Relaxed structures from a DFT study of these cases:
- dicarbonyl(cyclopentadienyl)cobalt adsorbed on amorphous Al2O3 with 7.2 OH per nm²
- the reaction O-H* + CoCp(CO)2 → O-Co(CO)2* + CpH (CoCp(CO)2 = dicarbonyl(cyclopentadienyl)cobalt) on amorphous Al2O3 with 7.2 OH per nm²
- the reaction CoCp(CO)2 → Co(C5H5)(CO)* + CO (CoCp(CO)2 = dicarbonyl(cyclopentadienyl)cobalt) on amorphous Al2O3 with 7.2 OH per nm²
- the reaction CoCp(CO)2 → Co(CO)2* + C5H5* (CoCp(CO)2 = dicarbonyl(cyclopentadienyl)cobalt) on amorphous Al2O3 with 7.2 OH per nm²

They can include metastable forms and reference structures, such as a clean host or a free molecule. Learned potentials proposed many of the starting structures, and made any amorphous part.

A slab (Al36C6CoH19O62), relaxed in r2SCAN+rVV10 with the first 52 atoms held:
124
Lattice="10.3634 0 0 -0.0736 10.699 0 0 0 32.5" pbc="T T F"
H 0.559 4.656 6
H 9.607 0.713 6.198
H 5.632 10.403 6.731
O 0.467 5.129 6.828
O 9.748 10.666 6.761
H 9.216 6.821 7.071
O 5.081 10.394 7.52
H 5.85 3.325 7.611
H 1.074 0.032 7.696
O 8.667 6.339 7.703
O 9.895 2.857 7.856
O 7.309 9.059 7.923
O 7.394 1.112 8.008
O 5.21 2.731 8.013
O 2.407 3.369 8.13
Al 9.449 4.684 8.081
Al 1.776 5.05 8.104
O 2.843 6.349 8.106
Al 8.641 10.293 8.097
O 1.708 0.529 8.281
Al 1.059 2.227 8.485
Al 5.694 1.061 8.626
O 7.882 4.029 8.639
O 9.609 8.793 8.656
Al 8.473 2.212 8.85
Al 5.698 9.097 8.78
Al 8.071 7.672 8.858
O 3.776 9.044 9.201
Al 3.864 3.176 9.336
O 0.419 4.942 9.326
O 9.387 0.712 9.424
Al 3.141 7.388 9.432
O 4.031 1.361 9.509
O 6.329 7.542 9.528
Al 2.936 10.63 9.5
O 5.972 10.427 9.972
Al 6.879 4.149 10.114
O 0.801 2.328 10.245
O 5.134 4.168 10.174
Al 10.305 8.272 10.16
O 1.593 7.613 10.329
O 9.011 7.104 10.36
O 7.605 2.534 10.503
O 2.728 4.054 10.619
Al 0.226 0.58 10.739
O 4.096 6.629 10.674
Al 0.954 4.024 10.782
O 1.936 10.629 10.955
O 7.274 5.504 11.122
Al 5.875 6.843 11.183
O 9.971 9.604 11.252
Al 4.009 4.947 11.604
Al 5.9 10.121 11.644
Al 8.887 5.928 11.697
O 10.06 4.553 11.954
Al 8.016 1.816 12.086
Al 1.992 7.268 12.084
O 9.747 1.328 12.213
O 6.377 8.442 12.189
O 4.394 10.53 12.496
O 6.919 0.535 12.568
O 2.482 5.652 12.576
O 5.236 5.972 12.617
O 0.282 7.448 12.688
Al 2.556 10.401 12.698
O 4.515 3.57 12.768
Al 10.088 9.144 12.898
O 2.743 8.53 13.061
O 7.62 3.116 13.174
O 2.304 1.436 13.317
O 8.624 5.943 13.505
O 0.878 10.231 13.546
Al 0.395 1.217 13.713
Al 3.489 2.596 13.827
Al 6.009 3.324 13.787
Al 9.69 4.373 13.817
Al 7.063 8.508 13.87
O 8.816 8.649 13.976
Al 5.302 0.22 14.059
O 0.313 2.924 14.33
Al 2.278 5.353 14.322
Al 5.14 6.133 14.319
O 5.055 1.903 14.494
O 0.56 5.525 14.535
Al 9.979 7.053 14.46
H 1.235 3.253 14.675
O 2.648 3.745 14.815
O 6.493 7.145 14.806
O 6.579 9.982 14.776
O 9.404 0.932 14.948
O 6.053 4.714 14.915
O 3.508 6.574 14.882
Al 2.867 8.34 14.915
O 3.785 10.009 14.895
Al 7.653 5.637 15.089
O 1.023 8.056 15.219
O 8.648 4.142 15.321
Al 8.025 10.642 15.639
Al 9.111 2.524 15.893
O 8.871 6.757 15.928
H 3.733 10.302 15.858
H 0.88 8.205 16.162
O 7.556 1.546 16.327
H 8.594 7.619 16.312
H 0.767 10.62 16.511
O 3.102 8.41 16.743
O 8.55 9.406 16.753
H 2.564 1.942 17.023
H 6.963 1.667 17.071
H 3.405 7.619 17.19
O 10.024 2.738 17.317
C 1.405 0.074 17.421
H 8.12 9.444 17.611
C 2.321 1.118 17.678
H 0.075 2.015 17.787
Co 3.238 10.017 17.837
C 4.914 10.122 17.98
O 6.064 10.296 18.104
C 1.258 9.937 18.594
H 0.663 9.04 18.681
C 2.847 0.896 18.996
H 3.58 1.515 19.489
C 2.117 10.455 19.573
H 2.287 10.055 20.56

A slab (Al36C2CoH13O63), relaxed in r2SCAN+rVV10 with the first 52 atoms held:
115
Lattice="10.3634 0 0 -0.0736 10.699 0 0 0 32.5" pbc="T T F"
H 0.559 4.656 6
H 9.607 0.713 6.199
H 5.632 10.403 6.731
O 0.467 5.129 6.829
O 9.748 10.666 6.761
H 9.216 6.821 7.071
O 5.081 10.394 7.52
H 5.85 3.325 7.611
H 1.074 0.032 7.696
O 8.667 6.339 7.703
O 9.895 2.857 7.856
O 7.309 9.059 7.923
O 7.394 1.112 8.008
O 5.21 2.731 8.013
O 2.407 3.369 8.13
Al 9.449 4.684 8.081
Al 1.776 5.05 8.104
O 2.843 6.349 8.106
Al 8.641 10.293 8.097
O 1.708 0.529 8.281
Al 1.059 2.227 8.485
Al 5.694 1.061 8.626
O 7.882 4.029 8.639
O 9.609 8.793 8.656
Al 8.473 2.212 8.85
Al 5.698 9.097 8.78
Al 8.071 7.672 8.858
O 3.776 9.044 9.201
Al 3.864 3.176 9.336
O 0.419 4.942 9.326
O 9.387 0.712 9.424
Al 3.141 7.388 9.432
O 4.031 1.361 9.509
O 6.329 7.542 9.528
Al 2.936 10.63 9.5
O 5.972 10.427 9.972
Al 6.879 4.149 10.114
O 0.801 2.328 10.245
O 5.134 4.168 10.174
Al 10.305 8.272 10.16
O 1.593 7.613 10.329
O 9.011 7.104 10.36
O 7.605 2.534 10.503
O 2.728 4.054 10.619
Al 0.226 0.58 10.739
O 4.096 6.629 10.674
Al 0.954 4.024 10.781
O 1.936 10.629 10.955
O 7.274 5.504 11.122
Al 5.875 6.843 11.183
O 9.971 9.604 11.252
Al 4.009 4.947 11.604
Al 8.887 5.93 11.695
Al 5.934 10.139 11.671
O 10.062 4.554 11.96
Al 8.071 1.796 12.063
Al 1.975 7.266 12.079
O 9.815 1.369 12.205
O 6.342 8.416 12.182
O 7.172 0.391 12.464
O 2.469 5.649 12.569
O 5.226 5.954 12.616
O 4.425 10.522 12.592
O 0.261 7.442 12.683
Al 2.545 10.387 12.684
O 4.515 3.549 12.774
Al 10.056 9.143 12.898
O 2.737 8.526 13.059
O 7.616 3.062 13.184
O 2.312 1.41 13.337
O 8.617 5.929 13.507
O 0.872 10.212 13.536
Al 0.41 1.202 13.716
Al 3.485 2.584 13.828
Al 6.008 3.277 13.79
Al 9.696 4.372 13.814
Al 7.03 8.512 13.845
O 8.786 8.634 13.978
Al 5.093 0.11 14.269
Al 2.268 5.346 14.308
Al 5.127 6.119 14.316
O 0.31 2.916 14.353
O 5.032 1.86 14.508
O 0.555 5.532 14.547
Al 9.945 7.05 14.46
H 1.245 3.245 14.684
O 2.631 3.737 14.805
O 6.479 7.136 14.793
O 6.525 9.983 14.765
O 9.396 0.912 14.909
O 6.045 4.691 14.906
O 3.485 6.568 14.879
Al 2.815 8.321 14.908
Al 7.635 5.619 15.077
O 3.694 9.942 15.103
O 0.973 8.064 15.212
O 8.661 4.14 15.329
Al 7.987 10.667 15.582
Al 9.152 2.502 15.838
O 8.84 6.741 15.938
H 0.723 8.489 16.04
O 7.572 1.578 16.291
H 8.536 7.586 16.329
O 8.435 9.441 16.738
O 3.021 8.406 16.767
H 6.866 1.853 16.879
Co 3.793 10.083 17.009
C 4.433 0.981 17.22
O 10.109 2.442 17.265
H 3.091 7.671 17.376
O 4.811 2.027 17.521
H 0.215 3.215 17.572
H 8.775 9.727 17.588
C 3.883 9.931 18.708
O 3.957 9.796 19.844
